Relaxed surfaces of Cl2ZrTi (R3m)

Miller indices refer to the conventional cell with roughly a = 3.3 Å, c = 25.9 Å. A slab's termination, or an adsorbate's site, needn't be the most stable one. Unless it was free, the lattice is the bulk crystal's, which may come from another functional.

A (0001) slab (4 Cl, 2 Ti and 2 Zr atoms), relaxed in r2SCAN+rVV10 with the first 4 atoms held:
8
Lattice="3.3221 0 0 -1.661 2.877 0 0 0 29.273" pbc="T T F"
Ti 1.661 0.959 11.523
Cl 0 0 13.098
Cl 0 1.918 16.175
Zr 1.661 0.959 17.949
Cl 0 0 7.492
Zr 0 1.918 9.272
Ti 0 0 20.201
Cl 0 1.918 21.778
